Relaxed crystal structures

Tm5ZrIr6 (Cmmm), relaxed in r2SCAN:
{"group": "Cmmm", "cell": {"a": 4.629, "b": 13.897, "c": 6.963}, "sites": [["Tm", "2a", 0, 0, 0], ["Tm", "4i", 0, 0.3337, 0], ["Tm", "4j", 0, 0.3319, 0.5], ["Zr", "2d", 0, 0, 0.5], ["Ir", "4l", 0, 0.5, 0.2617], ["Ir", "8n", 0, 0.163, 0.2538]]}
